Relaxed structures from a DFT study of interstitial O near the interface of amorphous Al2O3 on amorphous InGaZnO4

They can include metastable forms and reference structures, such as a clean host or a free molecule. Learned potentials proposed many of the starting structures, and made any amorphous part.

A periodic cell (Al52Ga20In20O159Zn20, charge +1, net moment 1 μB), relaxed in HSE06:
271
Lattice="11 0 0 0 11 0 0 0 25.6374" pbc="T T T"
O 7.585 9.48 0.231
Ga 8.308 3.769 0.305
O 0.271 9.929 0.25
In 2.599 3.973 0.474
Zn 6.925 0.247 0.647
Zn 3.548 0.563 0.659
O 5.707 7.214 0.656
Ga 5.698 5.33 1.067
O 8.988 5.343 1.086
In 10.954 6.156 1.146
In 3.582 7.529 1.068
O 1.396 7.726 1.129
In 9.412 9.091 1.059
O 5.862 3.243 1.176
O 3.846 5.408 1.3
O 3.067 2.235 1.619
O 9.08 2.699 1.622
Zn 10.991 2.912 1.616
O 3.349 9.828 1.575
O 0.404 0.985 1.739
Zn 1.472 9.655 1.834
O 0.906 4.503 2.2
O 5.838 0.308 2.331
O 9.658 7.556 2.545
O 8.815 10.584 2.496
Ga 5.824 2.127 2.567
O 6.379 5.587 2.869
Zn 8.447 5.818 2.932
Ga 10.38 0.314 3.088
O 4.272 7.722 3.084
Ga 2.845 2.039 3.41
In 4.293 9.9 3.443
Zn 8.841 2.875 3.518
O 0.419 9.747 3.508
O 1.064 6.751 3.76
O 7.151 2.079 3.857
O 4.597 2.69 3.868
Zn 4.976 4.694 3.958
Ga 1.353 4.901 3.964
Ga 10.745 8.011 3.976
O 2.926 0.366 4.096
In 7.379 10.916 4.127
O 9.277 4.562 4.279
Zn 2.879 7.16 4.304
In 6 7.341 4.283
O 1.671 3.025 4.379
O 6.034 9.389 4.394
O 10.117 1.47 4.498
O 3.204 5.212 4.575
O 7.869 6.924 5.037
Zn 1.642 10.234 5.02
O 2.989 8.874 5.173
Ga 5.688 2.405 5.476
O 6.122 4.221 5.547
O 8.736 10.085 5.512
Zn 0.096 2.965 5.635
O 10.621 8.146 5.784
O 6.467 0.831 5.915
O 0.824 4.894 5.876
In 8.2 5.021 5.953
O 5.04 6.886 6.137
In 2.764 4.021 6.333
In 9.768 0.539 6.501
O 4.114 2.312 6.589
In 8.618 8.254 6.583
Zn 0.231 6.516 6.688
O 0.824 10.742 6.723
O 9.711 2.6 7.036
In 3.846 8.316 6.976
Zn 2.687 0.95 7.207
O 1.47 2.54 7.19
Zn 5.599 5.416 7.348
O 9.358 6.317 7.37
O 4.051 10.424 7.462
O 1.722 7.646 7.598
In 6.29 10.832 7.677
O 7.403 4.429 7.793
O 6.997 8.836 7.82
Ga 0.774 9.244 7.821
O 3.944 4.524 7.983
O 8.367 0.423 8.123
In 8.077 2.566 8.506
Ga 4.445 2.759 8.476
O 6.067 1.881 8.633
O 10.083 9.052 8.576
In 0.193 3 8.771
Zn 8.55 5.499 9.001
O 4.137 8.259 9.108
O 3.261 1.343 9.269
O 5.858 6.115 9.251
O 1.912 9.704 9.323
Ga 3.817 10.139 9.342
O 10.874 1.055 9.428
O 9.446 3.805 9.641
Zn 2.205 7.5 9.554
In 6.278 8.124 9.645
O 5.634 10.375 9.832
In 9.275 10.917 9.945
O 1.632 3.845 10.053
Ga 9.925 7.92 10.07
Zn 1.439 0.322 10.155
O 8.276 7.068 10.19
O 4.517 3.443 10.328
Ga 4.634 5.285 10.305
O 0.39 6.88 10.289
Zn 6.118 1.263 10.527
O 8.07 1.525 10.567
Ga 2.872 2.682 10.816
O 3.077 6.292 10.842
O 9.751 9.378 11.252
In 1.007 5.284 11.473
O 2 1.304 11.63
In 9.134 2.818 11.799
O 3.394 9.367 11.798
Zn 7.545 6.292 11.948
Ga 4.192 7.515 11.948
O 5.376 5.928 11.968
O 5.892 8.447 11.954
O 5.335 1.181 12.229
O 10.858 3.761 12.298
O 8.089 4.548 12.386
Zn 5.068 10.305 12.386
O 3.258 3.617 12.677
O 10.12 1.091 12.798
Ga 0.942 1.238 13.106
Ga 9.815 8.925 13.056
O 8.305 7.763 13.165
O 0.579 8.244 13.322
Ga 2.32 9.138 13.332
O 3.529 2.556 13.413
Zn 4.5 5.016 13.477
O 3.304 7.379 13.518
O 0.927 5.532 13.585
Ga 5.894 2.09 13.7
O 7.797 2.215 13.761
Ga 6.705 8.426 13.778
O 1.53 10.726 13.954
O 5.937 3.883 14.056
Al 0.1 4.03 14.092
Al 7.772 4.096 14.068
O 6.272 10.174 14.076
O 1.028 2.553 14.32
O 9.521 9.919 14.547
Al 0.748 6.952 14.552
In 9.288 1.055 14.787
O 9.459 3.914 14.835
O 7.479 5.619 15.043
O 3.155 9.252 15.096
O 5.778 7.621 15.24
O 4.16 5.717 15.343
O 5.355 1.47 15.398
O 10.249 7.194 15.45
Al 3.68 7.533 15.351
O 2.003 6.804 15.736
Al 1.985 10.428 15.707
Al 6.2 10.938 15.672
O 3.081 3.436 15.891
Al 5.86 5.719 15.876
O 0.679 4.304 16.047
Al 8.714 6.466 16.011
Al 9.894 8.931 15.968
Al 1.414 2.546 16.087
Al 2.457 5.079 16.105
O 7.845 0.311 16.218
O 2.241 1.018 16.317
O 10.527 1.908 16.403
Al 4.614 2.78 16.435
O 8.279 8.212 16.368
O 0.482 9.636 16.386
Al 9.824 3.59 16.663
O 5.765 4.124 16.803
O 5.571 9.748 16.8
Al 6.593 8.237 16.948
O 8.093 2.821 17.227
O 8.947 5.163 17.2
O 3.966 7.675 17.293
O 6.659 6.417 17.396
Al 7.307 4.333 17.641
O 2.74 10.163 17.665
Al 7.921 1.164 17.772
Al 4.215 9.32 17.843
O 4.302 1.943 17.938
O 2.514 5.243 17.869
O 1.534 2.606 18.06
Al 0.983 9.587 18.113
Al 2.638 1.071 18.152
Al 2.752 6.898 18.358
O 10.329 3.53 18.494
O 6.506 0.558 18.646
O 1.394 7.958 18.592
O 10.228 9.11 18.634
O 9.352 0.831 18.747
Al 10.906 1.817 18.679
Al 1.165 4.328 18.666
O 6.793 8.527 18.721
O 0.9 0.231 18.832
O 0.128 5.763 18.919
Al 9.472 5.064 19.238
Al 7.229 6.806 19.162
O 7.492 4.749 19.345
Al 10.71 7.455 19.316
O 8.961 6.843 19.358
Al 5.13 1.523 19.476
O 4.571 9.358 19.624
Al 9.495 10.33 19.675
Al 6.401 9.989 19.798
O 3.349 0.89 19.886
O 3.492 6.751 19.957
O 1.902 4.261 20.358
O 5.977 6.407 20.36
O 0.473 1.94 20.457
O 5.996 2.819 20.459
O 8.005 10.219 20.521
Al 0.994 0.22 20.729
Al 4.87 7.781 20.748
Al 6.171 4.64 20.796
O 5.579 0.369 20.879
O 2.074 9.772 20.856
Al 3.769 10.477 20.948
O 9.793 4.713 20.962
O 0.119 7.488 21.038
Al 2.973 5.495 21.072
O 10.454 10.414 21.101
Al 1.323 3.02 21.491
O 6.222 8.806 21.45
O 4.399 4.593 21.648
Al 6.612 1.678 21.817
Al 0.079 5.792 21.832
Al 1.675 8.191 21.787
O 3.635 8.274 22.007
Al 7.607 9.641 22.139
O 1.852 6.303 22.165
O 8.273 2.362 22.252
O 7.2 4.873 22.312
Al 8.88 4.213 22.4
O 1.014 0.497 22.537
O 2.713 2.472 22.507
O 0.471 4.002 22.649
O 3.877 10.951 22.756
Al 4.166 3.381 22.915
Al 10.621 10.267 22.88
O 7.003 0.125 23.009
O 9.072 9.095 22.991
O 5.624 2.404 23.13
O 9.804 5.951 23.105
Al 2.482 0.87 23.308
O 0.779 8.885 23.286
O 5.05 6.48 23.614
Al 4.159 7.941 23.637
Al 6.593 5.782 23.714
Al 5.362 10.859 23.727
Al 9.295 7.481 23.761
Al 8.709 1.739 23.867
O 10.004 0.549 24.185
O 9.323 3.558 24.204
O 7.598 7.183 24.195
O 5.377 9.155 24.246
Al 0.107 3.946 24.332
O 4.083 3.499 24.68
O 2.84 8.068 24.769
O 2.143 0.547 24.962
Al 5.729 2.663 25.02
Al 1.053 8.419 25.018
O 6.705 4.635 25.108
O 5.204 0.831 25.222
O 7.514 1.976 25.179
O 1.01 5.141 25.231
O 10.277 7.683 25.233
Al 6.565 8.235 25.191
O 0.577 2.585 25.341
Al 0.441 0.759 25.5

A periodic cell (Al52Ga20In20O159Zn20), relaxed in HSE06:
271
Lattice="11 0 0 0 11 0 0 0 25.6374" pbc="T T T"
O 7.584 9.46 0.216
O 0.27 9.904 0.233
Ga 8.314 3.751 0.303
In 2.593 3.944 0.483
O 5.708 7.193 0.646
Zn 6.93 0.224 0.665
Zn 3.558 0.537 0.67
In 9.412 9.072 1.041
Ga 5.693 5.305 1.062
O 8.99 5.322 1.083
In 10.961 6.129 1.145
In 3.584 7.513 1.061
O 1.398 7.706 1.116
O 5.845 3.218 1.17
O 3.842 5.392 1.282
O 3.067 2.203 1.632
O 9.092 2.676 1.607
Zn 10.999 2.881 1.614
O 3.34 9.808 1.589
O 0.396 0.952 1.726
Zn 1.463 9.639 1.825
O 0.924 4.469 2.173
O 5.812 0.281 2.327
O 9.65 7.534 2.51
O 8.796 10.57 2.464
Ga 5.804 2.104 2.563
O 6.376 5.559 2.851
Zn 8.44 5.802 2.931
Ga 10.361 0.289 3.075
O 4.286 7.695 3.067
Ga 2.839 2.012 3.428
Zn 8.845 2.857 3.507
O 0.397 9.718 3.481
In 4.257 9.871 3.474
O 1.053 6.704 3.696
O 7.16 2.054 3.809
O 4.593 2.659 3.875
Ga 10.74 7.967 3.94
Zn 4.981 4.672 3.962
Ga 1.34 4.862 3.959
O 2.895 0.344 4.139
In 7.366 10.908 4.113
Zn 2.874 7.099 4.25
O 1.627 2.996 4.345
O 9.304 4.542 4.258
In 6.008 7.324 4.269
O 6.017 9.382 4.408
O 10.104 1.448 4.479
O 3.197 5.166 4.556
O 7.887 6.892 4.979
Zn 1.588 10.171 5.029
O 2.942 8.815 5.109
Ga 5.684 2.409 5.502
O 6.153 4.211 5.515
O 8.731 10.071 5.482
Zn 0.113 2.944 5.647
O 10.607 8.103 5.731
O 6.559 0.883 5.927
O 0.839 4.902 5.879
In 8.234 5.002 5.941
O 5.031 6.83 6.091
In 2.767 4.029 6.368
In 9.748 0.533 6.478
In 8.635 8.223 6.538
O 4.126 2.329 6.581
Zn 0.254 6.533 6.715
O 0.789 10.727 6.716
In 3.843 8.281 6.909
O 9.717 2.598 7.032
Zn 2.736 0.936 7.073
O 1.475 2.514 7.155
O 4.128 10.385 7.249
Zn 5.608 5.378 7.344
O 9.364 6.306 7.359
O 1.696 7.696 7.607
In 6.351 10.805 7.634
O 7.416 4.42 7.761
O 7.039 8.804 7.756
Ga 0.793 9.314 7.923
O 3.961 4.496 7.997
O 8.409 0.427 8.135
In 8.053 2.555 8.502
Ga 4.374 2.718 8.573
O 6.048 1.902 8.664
O 10.101 9.079 8.651
In 0.191 3.005 8.758
Zn 8.511 5.516 9.001
O 4.184 8.327 8.99
O 3.314 1.147 9.08
Ga 3.867 10.218 9.139
O 5.9 6.097 9.224
O 1.96 9.767 9.346
O 10.951 1.093 9.541
O 9.396 3.792 9.636
Zn 2.213 7.584 9.562
In 6.282 8.123 9.59
O 5.693 10.355 9.721
O 1.546 3.946 9.967
In 9.354 10.922 9.965
Zn 1.666 0.527 10.128
O 8.272 7.078 10.204
Ga 9.922 7.935 10.153
Ga 4.66 5.309 10.322
O 4.399 3.459 10.377
O 0.412 6.939 10.378
Zn 6.128 1.179 10.522
O 8.073 1.485 10.587
O 3.211 6.466 10.726
Ga 2.735 3.113 11.179
O 9.751 9.4 11.321
In 0.941 5.324 11.577
O 2.131 1.466 11.699
In 9.167 2.838 11.718
Ga 4.224 7.546 11.926
O 3.342 9.324 11.881
O 5.411 5.944 11.964
Zn 7.473 6.274 11.972
O 5.891 8.503 11.953
O 5.253 1.111 12.191
O 10.937 3.602 12.302
O 8.242 4.589 12.404
Zn 4.975 10.268 12.427
O 2.582 4.364 12.479
O 10.082 1.096 12.84
Ga 0.922 1.272 13.066
Ga 9.786 8.973 13.131
O 8.302 7.791 13.178
Zn 3.952 5.237 13.414
Ga 2.25 9.091 13.355
O 3.354 7.27 13.521
O 0.532 8.265 13.462
Ga 5.895 1.924 13.658
O 5.097 3.602 13.742
O 0.375 5.635 13.653
O 7.679 2.309 13.78
Ga 6.706 8.441 13.772
O 1.547 10.754 13.914
Al 0.114 3.962 14.094
Al 7.951 4.151 14.083
O 6.262 10.187 14.101
O 6.132 4.478 14.168
O 1.06 2.502 14.372
O 9.505 9.974 14.625
Al 0.589 6.963 14.699
In 9.287 1.145 14.816
O 9.508 3.644 14.883
O 7.73 5.646 15.104
O 3.095 9.191 15.095
O 5.797 7.56 15.21
O 5.347 1.43 15.389
O 4.138 5.7 15.437
Al 3.655 7.482 15.37
Al 5.925 5.61 15.66
O 1.975 6.737 15.711
Al 1.969 10.445 15.657
Al 6.216 10.92 15.707
O 10.238 7.295 15.752
O 3.086 3.402 15.91
Al 1.451 2.515 16.124
O 0.693 4.263 16.098
Al 2.486 5.045 16.148
Al 9.85 9.035 16.103
O 7.849 0.363 16.23
Al 8.687 6.56 16.25
O 2.3 0.992 16.33
Al 4.625 2.753 16.42
O 8.208 8.326 16.433
O 0.496 9.706 16.399
O 10.593 1.858 16.542
Al 9.885 3.559 16.725
O 5.813 4.07 16.738
O 5.55 9.724 16.798
Al 6.518 8.18 16.932
O 8.134 2.821 17.294
O 9.021 5.125 17.272
O 6.766 6.359 17.341
O 3.968 7.665 17.31
Al 7.318 4.346 17.617
O 2.767 10.158 17.715
Al 7.929 1.166 17.806
O 4.344 1.925 17.941
O 2.526 5.223 17.905
Al 4.223 9.303 17.874
O 1.591 2.575 18.093
Al 1.022 9.587 18.1
Al 2.68 1.051 18.162
Al 2.758 6.88 18.374
O 10.387 3.509 18.546
Al 10.928 1.775 18.636
O 1.4 7.951 18.584
O 10.224 9.1 18.576
O 6.517 0.515 18.655
Al 1.182 4.293 18.691
O 6.7 8.454 18.727
O 9.352 0.808 18.776
O 0.905 0.201 18.854
O 0.16 5.748 18.965
Al 9.49 5.047 19.219
Al 7.221 6.76 19.16
O 7.473 4.75 19.341
O 8.965 6.84 19.312
Al 10.721 7.445 19.293
Al 5.153 1.5 19.482
O 4.565 9.346 19.657
Al 9.508 10.299 19.666
Al 6.398 9.948 19.802
O 3.382 0.884 19.898
O 3.493 6.735 19.972
O 1.918 4.23 20.378
O 5.974 6.382 20.377
O 0.478 1.911 20.461
O 6.012 2.797 20.466
O 8.016 10.132 20.501
Al 0.985 0.2 20.736
Al 6.177 4.617 20.798
Al 4.872 7.761 20.758
O 5.606 0.347 20.892
O 2.08 9.764 20.87
O 9.769 4.717 20.954
O 0.11 7.494 21.025
Al 3.772 10.467 20.956
Al 2.975 5.473 21.082
O 10.453 10.378 21.103
Al 1.319 2.99 21.494
O 6.217 8.781 21.474
O 4.4 4.566 21.658
Al 6.621 1.659 21.822
Al 0.066 5.785 21.805
Al 1.674 8.175 21.784
O 3.628 8.246 22.013
Al 7.612 9.613 22.139
O 1.834 6.285 22.154
O 8.28 2.341 22.255
O 7.202 4.845 22.317
Al 8.888 4.194 22.401
O 2.705 2.447 22.521
O 1.008 0.469 22.551
O 0.444 3.973 22.636
O 3.883 10.934 22.76
Al 4.163 3.351 22.919
Al 10.619 10.239 22.884
O 7.021 0.102 23.012
O 9.074 9.072 22.997
O 5.624 2.375 23.133
O 9.805 5.934 23.096
Al 2.481 0.843 23.315
O 0.779 8.859 23.284
O 5.051 6.46 23.613
Al 4.162 7.923 23.637
Al 6.593 5.757 23.714
Al 5.373 10.841 23.726
Al 9.296 7.457 23.761
Al 8.708 1.716 23.871
O 10 0.526 24.188
O 9.324 3.538 24.207
O 7.599 7.159 24.191
O 5.378 9.137 24.245
Al 0.11 3.923 24.326
O 4.08 3.471 24.683
O 2.844 8.053 24.766
O 2.151 0.518 24.97
Al 5.727 2.636 25.025
Al 1.054 8.392 25.012
O 6.705 4.612 25.107
O 5.208 0.805 25.223
O 7.513 1.954 25.181
O 1.012 5.122 25.217
O 10.28 7.656 25.226
Al 6.566 8.213 25.184
O 0.588 2.561 25.33
Al 0.443 0.735 25.494

A periodic cell (Al52Ga20In20O159Zn20, charge -1, net moment 1 μB), relaxed in HSE06:
271
Lattice="11 0 0 0 11 0 0 0 25.6374" pbc="T T T"
O 7.568 9.435 0.245
Ga 8.303 3.728 0.329
O 0.258 9.885 0.252
In 2.559 3.908 0.493
O 5.664 7.157 0.644
Zn 6.915 0.204 0.702
Zn 3.568 0.485 0.693
Ga 5.657 5.265 1.088
O 8.935 5.324 1.071
In 10.927 6.111 1.134
In 3.54 7.471 1.103
O 1.371 7.687 1.108
In 9.401 9.047 1.077
O 5.849 3.2 1.192
O 3.806 5.351 1.304
O 3.109 2.162 1.631
O 9.122 2.659 1.607
O 3.318 9.763 1.618
Zn 0.032 2.841 1.709
O 0.394 0.905 1.762
Zn 1.438 9.595 1.868
O 0.934 4.488 2.115
O 5.763 0.27 2.324
O 9.664 7.498 2.525
O 8.787 10.545 2.485
Ga 5.756 2.087 2.593
O 6.297 5.53 2.873
Zn 8.372 5.8 2.925
Ga 10.359 0.233 3.12
O 4.226 7.638 3.115
Ga 2.821 1.958 3.425
Zn 8.815 2.813 3.504
O 0.396 9.669 3.543
In 4.235 9.829 3.509
O 1.118 6.689 3.656
O 7.132 2.017 3.815
O 4.552 2.642 3.913
Ga 1.333 4.807 3.926
Zn 4.879 4.659 4.018
Ga 10.767 7.88 3.978
O 1.459 2.886 4.108
O 2.9 0.312 4.181
O 9.168 4.528 4.2
In 7.348 10.901 4.154
In 5.955 7.29 4.291
Zn 2.86 7.073 4.397
O 6.026 9.347 4.374
O 10.046 1.395 4.503
O 3.121 5.112 4.737
O 7.834 6.87 4.965
Zn 1.603 10.136 5.106
O 3.001 8.822 5.182
O 6.106 4.225 5.516
O 8.726 10.058 5.508
Ga 5.62 2.426 5.556
Zn 0.157 2.833 5.598
O 0.622 4.78 5.653
O 10.575 7.923 5.764
O 6.445 0.854 5.931
In 8.203 4.962 5.931
O 4.987 6.843 6.146
In 9.773 0.508 6.519
In 8.587 8.199 6.503
O 4.121 2.473 6.702
In 2.561 4.255 6.699
Zn 0.119 6.311 6.809
O 0.759 10.688 6.757
O 9.721 2.615 7.021
In 3.865 8.317 7.039
Zn 2.819 0.995 7.16
O 1.488 2.478 7.177
Zn 5.623 5.368 7.313
O 9.178 6.311 7.392
O 4.117 10.415 7.404
O 1.806 7.818 7.632
O 7.365 4.325 7.73
In 6.344 10.834 7.698
O 7.016 8.839 7.771
Ga 0.906 9.363 8.077
O 8.451 0.407 8.167
O 4.036 4.573 8.235
O 1.172 5.177 8.152
In 8.127 2.542 8.516
Ga 4.487 2.721 8.62
O 6.134 1.843 8.671
In 0.166 3.347 8.673
O 10.185 9.138 8.753
Zn 8.276 5.561 9.018
O 3.442 1.246 9.232
O 6.016 6.099 9.209
Zn 1.927 6.689 9.211
O 4.22 8.297 9.156
Ga 3.828 10.179 9.31
O 1.952 10.06 9.422
O 10.871 1.436 9.619
In 6.304 8.159 9.633
O 9.334 3.909 9.666
O 5.68 10.367 9.859
Zn 1.635 0.904 9.974
In 9.486 10.983 9.979
Ga 4.666 5.252 10.182
O 8.247 7.169 10.244
Ga 9.919 7.968 10.194
O 1.633 3.753 10.329
O 4.645 3.398 10.426
O 0.318 6.865 10.46
Zn 6.253 1.151 10.566
O 8.139 1.496 10.617
O 3.055 6.21 10.764
O 9.783 9.443 11.364
Ga 3.655 2.398 11.644
In 1.04 5.357 11.649
In 9.198 2.93 11.685
O 2.152 1.391 11.752
O 5.401 5.938 11.842
Zn 7.475 6.313 11.944
Ga 4.151 7.497 11.862
O 3.351 9.281 11.922
O 5.852 8.467 11.971
O 5.151 1.235 12.169
O 10.95 3.733 12.35
O 8.207 4.63 12.427
Zn 5.008 10.298 12.401
O 10.097 1.198 12.843
Ga 0.932 1.272 13.106
Ga 9.773 8.959 13.138
O 3.952 3.312 13.167
O 8.281 7.807 13.193
Ga 2.201 9.143 13.332
Zn 4.354 5.166 13.443
O 3.445 7.065 13.505
O 0.541 8.214 13.454
O 7.555 2.319 13.711
Ga 5.624 2.451 13.711
O 0.827 5.543 13.73
Ga 6.657 8.445 13.75
O 6.212 10.205 14.041
O 1.501 10.745 13.971
Al 7.849 4.146 14.083
Al 0.127 3.968 14.168
O 6.021 4.258 14.27
O 1.115 2.537 14.37
O 9.516 9.998 14.606
In 9.158 1.188 14.739
Al 0.683 6.952 14.727
O 9.476 3.652 14.866
O 3.085 9.14 15.031
O 7.708 5.649 15.108
O 5.787 7.58 15.205
Al 3.718 7.448 15.344
O 5.273 1.554 15.354
O 4.175 5.683 15.535
Al 6.14 0.012 15.605
Al 5.947 5.503 15.691
O 10.23 7.243 15.661
Al 1.987 10.399 15.704
O 2.023 6.776 15.802
O 3.079 3.405 15.983
Al 9.862 9.004 16.035
Al 1.445 2.506 16.141
O 0.667 4.267 16.109
O 7.775 0.406 16.176
Al 2.512 5.057 16.173
O 2.28 0.973 16.345
Al 8.669 6.547 16.255
O 8.237 8.326 16.435
O 0.498 9.637 16.41
O 10.592 1.863 16.534
Al 4.604 2.769 16.518
Al 9.873 3.546 16.732
O 5.545 9.781 16.745
O 5.802 4.059 16.881
Al 6.517 8.208 16.894
O 8.141 2.804 17.302
O 9.019 5.114 17.28
O 6.801 6.375 17.341
O 4.021 7.679 17.328
Al 7.342 4.32 17.671
O 2.761 10.12 17.678
Al 7.914 1.139 17.785
O 2.52 5.221 17.936
Al 4.256 9.321 17.866
O 4.321 1.879 17.985
O 1.581 2.568 18.107
Al 1.011 9.553 18.121
Al 2.651 1.025 18.184
Al 2.788 6.886 18.366
Al 10.917 1.763 18.626
O 10.375 3.498 18.561
O 1.412 7.928 18.612
O 10.248 9.083 18.638
O 6.516 0.511 18.674
O 9.348 0.773 18.746
Al 1.172 4.287 18.708
O 6.696 8.483 18.698
O 0.917 0.189 18.847
O 0.146 5.737 18.977
Al 7.22 6.786 19.144
Al 9.485 5.04 19.247
O 8.961 6.839 19.33
Al 10.726 7.43 19.326
O 7.498 4.733 19.376
Al 5.143 1.479 19.518
O 4.56 9.346 19.659
Al 9.503 10.29 19.685
Al 6.395 9.948 19.812
O 3.354 0.85 19.928
O 3.497 6.727 19.984
O 1.905 4.218 20.395
O 5.978 6.378 20.358
O 0.471 1.897 20.459
O 6.008 2.786 20.479
O 8.011 10.131 20.515
Al 0.987 0.192 20.743
Al 6.182 4.613 20.806
Al 4.869 7.748 20.765
O 5.6 0.336 20.911
O 2.058 9.738 20.873
O 9.775 4.702 20.976
Al 3.754 10.429 20.982
Al 2.972 5.46 21.086
O 0.104 7.471 21.056
O 10.445 10.39 21.121
Al 1.308 2.97 21.508
O 6.219 8.767 21.467
O 4.399 4.553 21.656
Al 6.617 1.651 21.843
Al 0.066 5.765 21.839
Al 1.665 8.162 21.802
O 3.63 8.261 22.021
O 1.841 6.273 22.169
Al 7.606 9.602 22.15
O 8.275 2.33 22.274
O 7.197 4.839 22.328
Al 8.885 4.191 22.424
O 2.703 2.44 22.532
O 1.016 0.466 22.555
O 0.436 3.95 22.655
O 3.876 10.921 22.776
Al 4.16 3.346 22.933
Al 10.619 10.238 22.9
O 7.011 0.087 23.022
O 9.066 9.059 23.005
O 5.619 2.37 23.146
O 9.783 5.922 23.107
Al 2.48 0.837 23.338
O 0.776 8.857 23.297
O 5.037 6.445 23.58
Al 6.573 5.738 23.73
Al 4.151 7.909 23.651
Al 5.367 10.824 23.742
Al 9.273 7.444 23.776
Al 8.708 1.708 23.893
O 10.004 0.519 24.199
O 9.322 3.519 24.224
O 7.576 7.143 24.208
O 5.373 9.118 24.253
Al 0.108 3.887 24.35
O 4.067 3.459 24.694
O 2.835 8.032 24.778
O 2.148 0.49 24.987
Al 5.72 2.63 25.043
Al 1.044 8.382 25.027
O 6.674 4.58 25.107
O 5.204 0.79 25.228
O 7.508 1.938 25.198
O 0.995 5.118 25.194
O 10.259 7.65 25.231
Al 6.546 8.192 25.213
O 0.602 2.54 25.368
Al 0.446 0.713 25.534
